Relaxed surfaces of ZrBi2 (Pnma)

Miller indices refer to the conventional cell with roughly a = 7.7 Å, b = 4.1 Å, c = 9.9 Å. A slab's termination, or an adsorbate's site, needn't be the most stable one. Unless it was free, the lattice is the bulk crystal's, which may come from another functional.

A (103) slab with N added as an adsorbate (48 Bi, 1 N and 24 Zr atoms), relaxed in r2SCAN with the first 40 atoms held:
73
Lattice="8.3351 0 0 0 25.3348 0 0 0 22.8152" pbc="T T F"
Bi 3.126 3.588 5.566
Bi 7.293 3.588 5.566
Bi 1.042 22.942 6.136
Bi 5.209 22.942 6.136
Zr 1.042 5.503 6.519
Zr 5.209 5.503 6.519
Bi 1.042 19.184 6.824
Bi 5.209 19.184 6.824
Bi 3.126 12.313 6.928
Bi 7.293 12.313 6.928
Bi 1.042 10.066 6.982
Bi 5.209 10.066 6.982
Zr 1.042 2.478 7.345
Zr 5.209 2.478 7.345
Bi 3.126 7.517 7.263
Bi 7.293 7.517 7.263
Bi 1.042 14.893 7.422
Bi 5.209 14.893 7.422
Bi 3.126 24.666 7.715
Bi 7.293 24.666 7.715
Zr 3.126 21.286 7.814
Zr 7.293 21.286 7.814
Zr 3.126 17.202 7.889
Zr 7.293 17.202 7.889
Bi 1.042 4.761 9.312
Bi 5.209 4.761 9.312
Zr 1.042 12.289 9.357
Zr 5.209 12.289 9.357
Zr 1.042 8.013 9.481
Zr 5.209 8.013 9.481
Bi 1.042 0.932 9.848
Bi 5.209 0.932 9.848
Bi 3.126 19.352 10.138
Bi 7.293 19.352 10.138
Bi 1.042 21.939 10.093
Bi 5.209 21.939 10.093
Bi 3.126 14.47 10.222
Bi 7.293 14.47 10.222
Bi 1.042 17.057 10.177
Bi 5.209 17.057 10.177
Bi 3.129 10.198 10.452
Bi 7.29 10.198 10.454
Zr 3.082 3.058 10.921
Zr 7.338 3.058 10.921
Zr 3.13 24.183 11.036
Zr 7.289 24.183 11.036
Bi 3.1 6.696 11.213
Bi 7.32 6.697 11.214
Zr 1.042 19.237 12.426
Zr 5.209 19.229 12.438
Bi 1.042 11.997 12.537
Zr 1.041 15.217 12.523
Zr 5.209 15.153 12.506
Bi 5.207 11.806 12.604
Bi 3.126 21.537 12.864
Bi 7.292 21.537 12.864
Bi 5.211 3.663 13.026
Bi 1.043 3.784 13.13
Zr 2.86 9.038 13.298
Zr 7.569 9.039 13.3
Bi 3.105 1.063 13.377
Bi 7.315 1.063 13.377
Bi 3.133 17.266 13.517
Bi 7.285 17.267 13.518
Bi 1.042 24.138 13.459
Bi 5.21 24.171 13.453
Zr 3.29 5.706 13.829
Zr 7.134 5.706 13.829
N 1.047 9.167 14.098
Bi 3.136 13.537 14.218
Bi 7.281 13.533 14.217
Bi 5.213 7.781 14.817
Bi 1.045 7.159 15.232

A (103) slab (48 Bi and 24 Zr atoms), relaxed in r2SCAN with the first 40 atoms held:
72
Lattice="8.3351 0 0 0 25.3348 0 0 0 22.8152" pbc="T T F"
Bi 3.126 3.588 5.566
Bi 7.293 3.588 5.566
Bi 1.042 22.942 6.136
Bi 5.209 22.942 6.136
Zr 1.042 5.503 6.519
Zr 5.209 5.503 6.519
Bi 1.042 19.184 6.824
Bi 5.209 19.184 6.824
Bi 3.126 12.313 6.928
Bi 7.293 12.313 6.928
Bi 1.042 10.066 6.982
Bi 5.209 10.066 6.982
Zr 1.042 2.478 7.345
Zr 5.209 2.478 7.345
Bi 3.126 7.517 7.263
Bi 7.293 7.517 7.263
Bi 1.042 14.893 7.422
Bi 5.209 14.893 7.422
Bi 3.126 24.666 7.715
Bi 7.293 24.666 7.715
Zr 3.126 21.286 7.814
Zr 7.293 21.286 7.814
Zr 3.126 17.202 7.889
Zr 7.293 17.202 7.889
Bi 1.042 4.761 9.312
Bi 5.209 4.761 9.312
Zr 1.042 12.289 9.357
Zr 5.209 12.289 9.357
Zr 1.042 8.013 9.481
Zr 5.209 8.013 9.481
Bi 1.042 0.932 9.848
Bi 5.209 0.932 9.848
Bi 3.126 19.352 10.138
Bi 7.293 19.352 10.138
Bi 1.042 21.939 10.093
Bi 5.209 21.939 10.093
Bi 3.126 14.47 10.222
Bi 7.293 14.47 10.222
Bi 1.042 17.057 10.177
Bi 5.209 17.057 10.177
Bi 3.125 10.206 10.335
Bi 7.294 10.208 10.338
Zr 3.124 3.1 10.958
Zr 7.295 3.1 10.957
Zr 3.126 24.189 11.045
Zr 7.293 24.189 11.045
Bi 3.125 6.76 11.245
Bi 7.294 6.762 11.246
Zr 1.041 19.206 12.431
Zr 5.21 19.206 12.432
Bi 1.043 11.731 12.528
Bi 5.208 11.729 12.526
Zr 1.041 15.073 12.497
Zr 5.21 15.074 12.497
Bi 3.125 21.509 12.873
Bi 7.293 21.51 12.872
Bi 1.042 3.819 13.121
Bi 5.209 3.82 13.117
Zr 3.131 9.158 13.188
Zr 7.287 9.159 13.191
Bi 3.127 1.086 13.376
Bi 7.291 1.085 13.376
Bi 3.125 17.173 13.494
Bi 7.293 17.173 13.495
Bi 1.042 24.19 13.459
Bi 5.209 24.186 13.462
Zr 3.126 5.825 13.892
Zr 7.293 5.825 13.892
Bi 3.127 13.378 14.212
Bi 7.291 13.37 14.211
Bi 1.042 7.796 14.811
Bi 5.209 7.792 14.816
